Relaxed structures from a DFT study of one Ti atom on free-standing monolayer h-BN with a four-atom hole (one N and its three neighbours) whose 6 rim atoms each carry one H

They can include metastable forms and reference structures, such as a clean host or a free molecule. Learned potentials proposed many of the starting structures, and made any amorphous part.

A slab (B33H6N35Ti, net moment 2 μB), relaxed in r2SCAN+rVV10:
75
Lattice="14.9964 0 0 -7.4982 12.9873 0 0 0 14" pbc="T T F"
H 1.917 0.156 5.709
H 1.093 1.581 5.713
N 1.182 2.306 6.407
N -4.91 12.858 6.404
H 13.67 1.304 6.463
H 7.964 11.186 6.461
B 3.778 0.682 6.679
N 3.72 2.148 6.694
N -1.314 2.286 6.687
B 2.48 2.931 6.679
B -0.065 2.971 6.729
N -6.175 10.707 6.685
B -4.958 11.446 6.727
B 4.976 2.873 6.952
N 2.481 4.349 6.952
N -2.492 12.961 6.951
B 6.24 0.705 7.09
N 6.223 2.151 7.07
B 12.458 2.896 7.121
N 4.975 4.314 7.07
N -0.028 4.355 7.094
B 1.231 5.063 7.104
B 3.731 5.052 7.091
B 8.737 9.341 7.12
N -3.74 10.786 7.092
B -2.499 11.522 7.103
B 7.475 2.873 7.208
N 7.474 4.315 7.239
B 6.225 5.038 7.208
N 3.731 6.486 7.241
N -0.016 12.975 7.241
B 8.73 0.709 7.322
N 8.726 2.153 7.303
B 9.982 2.87 7.338
N 9.975 4.315 7.336
N 12.472 4.331 7.287
B 8.724 5.037 7.311
B -1.277 5.056 7.266
N 1.231 6.49 7.272
N 6.227 6.481 7.303
N 8.725 6.481 7.336
B 2.481 7.208 7.303
B 4.979 7.206 7.322
B 7.476 7.21 7.337
N 9.986 8.636 7.285
B -3.759 9.354 7.265
N -1.262 10.809 7.271
B -0.016 11.533 7.303
N 11.24 2.147 7.353
B 11.223 5.042 7.371
N -1.27 6.489 7.38
N 11.227 6.482 7.422
B -2.519 7.204 7.41
B -0.019 7.208 7.357
B 9.978 7.199 7.37
N -2.514 8.644 7.379
N -0.019 8.648 7.392
N 2.477 8.644 7.395
N 4.976 8.642 7.444
N 7.479 8.661 7.352
B -1.266 9.367 7.357
B 1.23 9.369 7.398
N 1.226 10.811 7.395
N 2.473 12.976 7.444
B 3.724 9.363 7.471
B 2.472 11.532 7.471
B 11.221 0.71 7.563
B 6.225 9.363 7.562
N 3.71 10.8 7.555
B 4.94 11.511 7.803
N 6.155 10.758 7.889
N 4.896 12.939 7.889
H 13.235 0.438 8.167
H 6.997 11.243 8.166
Ti 1.941 1.119 8.291

A slab (B33H6N35Ti, net moment 2 μB), relaxed in r2SCAN+rVV10:
75
Lattice="14.9964 0 0 -7.4982 12.9873 0 0 0 14" pbc="T T F"
H 1.308 1.344 5.521
N 1.293 2.294 5.852
H 13.753 1.218 6.119
B 0.04 2.906 6.169
N -1.222 2.215 6.282
B 2.54 2.889 6.263
N 3.763 2.134 6.456
N 0.025 4.321 6.501
N 2.532 4.317 6.498
B 3.774 0.692 6.632
B 5.017 2.853 6.598
B 1.289 5.039 6.558
N -2.474 12.952 6.641
B 6.272 0.685 6.661
N 6.268 2.131 6.675
B 12.512 2.834 6.67
N 5.025 4.297 6.675
B -1.23 5.04 6.663
B 3.779 5.024 6.663
N -1.23 6.471 6.733
N 1.273 6.467 6.688
B 0.022 7.188 6.726
N -1.226 10.785 6.744
B -2.471 11.508 6.736
N 0.021 12.949 6.717
B 8.766 0.679 6.807
N 8.771 2.124 6.82
B 7.52 2.848 6.776
N -2.469 4.29 6.765
N 7.522 4.291 6.837
B 6.272 5.015 6.826
N 3.772 6.459 6.795
B -2.48 7.181 6.836
B 2.523 7.182 6.782
N -2.478 8.618 6.832
N 0.019 8.624 6.764
B -1.231 9.344 6.778
B 1.267 9.342 6.814
N -3.707 10.774 6.818
N 1.263 10.782 6.82
H 7.966 11.254 6.762
B 0.02 11.507 6.751
N -4.921 12.92 6.829
N 11.279 2.099 6.861
B 10.027 2.834 6.852
N 10.025 4.284 6.875
B 8.771 5.011 6.906
B 11.267 5.013 6.876
N -3.725 6.452 6.917
B 5.016 7.174 6.948
N 2.513 8.617 6.865
B -3.726 9.337 6.883
N -6.168 10.758 6.903
B -4.949 11.494 6.853
N 2.506 12.94 6.933
N 6.269 6.454 6.964
N 8.767 6.455 6.994
B 10.02 7.174 6.987
N 10.021 8.614 7.001
B 3.753 9.329 7.037
B 2.504 11.498 6.956
H 1.731 0.43 7.052
B 11.246 0.668 7.106
B 7.515 7.182 7.063
N 5.002 8.606 7.104
B 8.766 9.337 7.053
N 3.734 10.766 7.121
N 7.508 8.627 7.212
B 6.233 9.314 7.375
B 4.932 11.468 7.503
N 4.897 12.902 7.528
N 6.109 10.692 7.774
H 13.195 0.419 7.891
H 6.9 11.147 8.197
Ti -0.883 3.268 8.48

A slab (B33H6N35Ti, net moment 2 μB), relaxed in r2SCAN+rVV10:
75
Lattice="14.9964 0 0 -7.4982 12.9873 0 0 0 14" pbc="T T F"
Ti 5.282 10.452 5.693
H 1.284 1.435 5.873
H 13.74 1.306 6.329
N 1.284 2.348 6.296
N -1.228 2.275 6.61
B 0.026 2.973 6.586
B 2.544 2.937 6.67
N 3.778 2.18 6.828
H 8.028 11.261 6.82
N 0.038 4.371 6.934
N 2.544 4.361 6.924
N 5.048 0.011 7.037
B 3.795 0.735 6.982
B 5.032 2.899 6.973
B 12.537 2.902 7.01
B 1.292 5.078 6.994
N 7.54 0.013 7.15
B 6.292 0.734 7.065
N 6.286 2.179 7.058
N -2.456 4.342 7.14
N 5.041 4.344 7.053
B -1.21 5.07 7.1
B 3.792 5.068 7.063
N -6.138 10.789 7.143
N -4.899 12.952 7.121
B 8.784 0.735 7.232
N 8.791 2.177 7.219
B 7.538 2.898 7.156
B 10.049 2.89 7.238
N 7.539 4.34 7.202
N 10.043 4.335 7.243
B 6.289 5.061 7.188
N -1.206 6.505 7.217
N 1.291 6.51 7.152
N 3.79 6.508 7.197
B 0.04 7.227 7.209
B 2.536 7.224 7.226
B -1.207 9.39 7.248
N -3.678 10.815 7.213
N -1.201 10.833 7.201
B -4.92 11.529 7.156
B -2.446 11.555 7.153
B 0.039 11.558 7.205
H 1.735 0.455 7.27
N 11.308 2.165 7.259
B 8.791 5.058 7.268
B 11.293 5.057 7.253
N -3.702 6.497 7.327
N 6.29 6.504 7.313
B -2.454 7.22 7.287
B 5.038 7.216 7.305
N -2.449 8.661 7.287
N 0.039 8.668 7.254
N 2.525 8.661 7.336
B -3.695 9.378 7.294
B 1.281 9.389 7.293
N 1.284 10.834 7.288
N 10.024 0.014 7.378
N 8.791 6.5 7.354
B 7.543 7.225 7.406
B 10.046 7.217 7.374
N -4.944 8.657 7.387
N 5.028 8.664 7.449
B 8.802 9.376 7.362
B 2.514 11.563 7.396
B 11.266 0.743 7.531
N 7.548 8.668 7.533
B 3.761 9.375 7.454
N 3.76 10.827 7.542
B 6.286 9.368 7.658
B 4.965 11.561 7.89
N 12.409 0 7.984
N 6.164 10.772 8.018
H 13.254 0.511 8.187
H 7.01 11.239 8.307

A slab (B33H6N35Ti, net moment 2 μB), relaxed in r2SCAN+rVV10:
75
Lattice="14.9964 0 0 -7.4982 12.9873 0 0 0 14" pbc="T T F"
H 1.244 1.295 5.699
H 13.657 1.252 5.822
N 13.677 2.24 6.017
N 1.225 2.262 5.985
B -0.057 2.908 6.107
B 2.502 2.861 6.341
N -0.024 4.32 6.448
N 3.74 2.119 6.468
B 12.462 2.861 6.467
N 2.483 4.304 6.543
B 1.234 5.046 6.534
B 3.754 0.679 6.642
B 6.245 0.682 6.624
N 6.239 2.127 6.644
B 4.987 2.845 6.593
N 12.473 4.302 6.615
B -1.285 5.031 6.594
N 1.234 6.473 6.649
N -2.497 12.944 6.613
B 8.74 0.682 6.744
N 11.252 2.115 6.742
B 7.488 2.848 6.73
N 4.984 4.291 6.682
B 3.742 5.019 6.687
N -1.268 6.461 6.699
B -0.018 7.186 6.693
N -0.015 8.622 6.732
B -1.263 9.341 6.742
N -1.253 10.781 6.706
H 7.946 11.262 6.744
B -2.497 11.501 6.704
B -0.008 11.505 6.706
N -0.005 12.948 6.668
N 8.74 2.126 6.756
B 9.994 2.842 6.761
N 7.483 4.291 6.795
N 9.983 4.289 6.778
B 6.234 5.013 6.808
B 8.732 5.013 6.841
B 11.228 5.016 6.762
N 3.732 6.454 6.791
N 11.232 6.454 6.843
B -2.518 7.177 6.785
B 2.485 7.182 6.76
N -2.51 8.614 6.789
N 2.48 8.617 6.835
B -3.757 9.331 6.843
B 1.234 9.342 6.778
N -3.733 10.768 6.787
N 1.235 10.782 6.773
N 6.231 6.453 6.941
N 8.729 6.457 6.938
B 4.98 7.173 6.929
B 9.982 7.174 6.929
N -6.193 10.758 6.889
B -4.971 11.487 6.852
B 2.477 11.503 6.893
N -4.939 12.912 6.868
N 2.483 12.946 6.856
B 11.227 0.681 6.99
B 7.478 7.183 7.023
N 9.987 8.614 6.959
B 3.72 9.332 6.997
B 8.734 9.337 7.02
N 4.968 8.606 7.068
N 3.705 10.771 7.059
H 1.736 0.409 7.194
N 7.473 8.628 7.171
B 6.2 9.318 7.327
B 4.909 11.48 7.412
N 4.886 12.915 7.392
H 13.21 0.436 7.676
N 6.078 10.703 7.705
H 6.867 11.158 8.133
Ti 1.059 3.19 8.301
